Relaxed structures from a DFT study of P on Si's site next to interstitial H in Si2N2O (Cmc21)

They can include metastable forms, forms that only their symmetry keeps from distorting, and reference structures, such as a clean host or a free molecule. Many lattices were held, and may come from another functional. Learned potentials proposed many of the starting structures, and made any amorphous part.

A supercell with the defect (1 H, 64 N, 32 O, 1 P and 63 Si atoms), relaxed in r2SCAN:
161
Lattice="4.4423 8.2515 -9.7118 -4.4423 -8.2515 -9.7118 -13.327 -2.7505 0" pbc="T T T"
N -1.906 -0.692 -18.65
P -11.921 -3.844 -17.104
Si -10.473 -0.921 -17.007
Si -7.319 -0.833 -17.004
Si -1.628 -0.77 -16.956
O -8.883 -1.18 -16.768
O -13.375 -3.534 -16.489
N -11.37 -2.218 -16.31
N -6.376 -2.063 -16.245
N -2.47 -2.076 -16.233
N -6.966 0.682 -16.249
N -2.073 0.704 -16.21
Si -7.302 -4.673 -14.564
Si -10.446 -4.649 -14.561
Si -11.781 -1.975 -14.646
Si -6.009 -1.922 -14.572
Si -2.861 -1.923 -14.559
Si -10.477 0.782 -14.585
Si -7.329 0.82 -14.574
Si -1.594 0.844 -14.567
O -0.014 1.169 -14.374
O -8.873 -4.332 -14.315
O -4.435 -1.6 -14.33
O -8.905 1.124 -14.332
N -10.81 -6.177 -13.828
N -11.413 -3.449 -13.817
N -6.373 -3.434 -13.814
N -2.491 -3.433 -13.809
N -10.846 -0.732 -13.848
N -6.937 -0.685 -13.819
N -1.949 -0.672 -13.806
N -6.405 2.067 -13.818
N -2.501 2.087 -13.799
Si -10.468 -0.85 -12.171
Si -10.456 -6.323 -12.148
Si -7.313 -6.333 -12.137
Si -11.77 -3.579 -12.144
Si -6.01 -3.58 -12.14
Si -2.865 -3.582 -12.136
Si -7.317 -0.834 -12.148
Si -1.581 -0.823 -12.133
Si -6.019 1.919 -12.149
Si -2.872 1.932 -12.132
Si -1.568 4.677 -12.139
Si 1.579 4.66 -12.144
O -8.886 -6.652 -11.889
O -13.338 -3.904 -11.879
O -4.439 -3.908 -11.89
O -8.891 -1.166 -11.916
O -4.446 1.604 -11.896
O 0.004 4.347 -11.893
N -15.264 -7.573 -11.385
N -11.385 -7.565 -11.395
N -10.833 -4.816 -11.394
N -6.938 -4.822 -11.387
N -11.393 -2.072 -11.389
N -6.387 -2.071 -11.388
N -2.504 -2.07 -11.382
N -10.822 0.665 -11.4
N -6.943 0.677 -11.395
N -1.951 0.686 -11.378
N -6.383 3.433 -11.391
N -2.496 3.44 -11.378
N 1.956 6.17 -11.382
Si -16.191 -10.16 -9.706
Si -14.897 -7.428 -9.709
Si -11.756 -7.424 -9.721
Si -6.013 -7.421 -9.704
Si -10.467 -4.669 -9.72
Si -7.319 -4.674 -9.717
Si -11.757 -1.919 -9.717
Si -6.018 -1.927 -9.715
Si -2.874 -1.931 -9.708
Si -10.442 0.819 -9.726
Si -7.296 0.827 -9.721
Si -1.578 0.827 -9.706
Si -5.992 3.579 -9.725
Si -2.858 3.587 -9.706
Si -1.554 6.335 -9.712
Si 1.593 6.322 -9.706
O -13.326 -7.102 -9.47
O -4.441 -7.096 -9.468
O -8.892 -4.35 -9.475
O -4.446 -1.606 -9.462
O -8.87 1.156 -9.476
O -0.004 1.156 -9.462
O -4.43 3.933 -9.47
O 0.022 6.661 -9.459
N -15.262 -8.936 -8.966
N -11.372 -8.93 -8.963
N -10.851 -6.173 -8.966
N -6.953 -6.184 -8.954
N -11.389 -3.427 -8.96
N -6.396 -3.433 -8.96
N -2.502 -3.442 -8.957
N -10.821 -0.684 -8.962
N -6.939 -0.682 -8.961
N -1.953 -0.685 -8.954
N -6.325 2.052 -8.981
N -2.505 2.071 -8.951
N -1.923 4.822 -8.957
N 1.96 4.811 -8.96
N -6.909 4.844 -8.943
H -8.06 3.243 -7.954
Si -10.503 -6.316 -7.291
Si -7.364 -6.297 -7.284
Si -11.767 -3.568 -7.288
Si -6.022 -3.574 -7.286
Si -2.872 -3.617 -7.285
Si -10.454 -0.828 -7.286
Si -7.311 -0.827 -7.289
Si -1.585 -0.842 -7.282
Si -6.006 1.917 -7.291
Si -2.863 1.927 -7.276
Si -1.557 4.678 -7.282
Si 1.591 4.671 -7.286
O -8.932 -6.616 -7.055
O -13.336 -3.895 -7.04
O -4.453 -3.913 -7.043
O -8.882 -1.158 -7.039
O -4.439 1.625 -7.004
O 0.017 4.358 -7.035
N -15.304 -7.641 -6.54
N -10.858 -4.812 -6.527
N -6.967 -4.797 -6.529
N -11.388 -2.062 -6.531
N -6.377 -2.059 -6.534
N -2.487 -2.103 -6.529
N -10.816 0.681 -6.528
N -6.947 0.69 -6.54
N -1.959 0.668 -6.525
N -2.479 3.433 -6.525
N -6.377 3.454 -6.527
Si -10.474 -4.673 -4.858
Si -7.325 -4.662 -4.85
Si -11.759 -1.92 -4.857
Si -6.008 -1.92 -4.859
Si -2.862 -1.946 -4.857
Si -10.45 0.826 -4.853
Si -7.302 0.833 -4.86
Si -1.578 0.817 -4.855
O -8.901 -4.349 -4.608
O -4.433 -1.608 -4.613
O -8.877 1.155 -4.609
O -0.006 1.154 -4.614
N -2.501 -3.459 -4.108
N -11.393 -3.429 -4.101
N -6.394 -3.424 -4.099
N -10.827 -0.683 -4.1
N -6.929 -0.675 -4.106
N -1.94 -0.697 -4.1
N -2.501 2.062 -4.1
Si -11.755 -3.575 -2.427
Si -10.45 -0.831 -2.426
Si -7.303 -0.826 -2.433
Si -1.571 -0.834 -2.426
O -13.326 -3.9 -2.17
O -8.876 -1.16 -2.191
N -11.377 -2.072 -1.667
N -6.37 -2.061 -1.674
N -1.951 0.673 -1.665
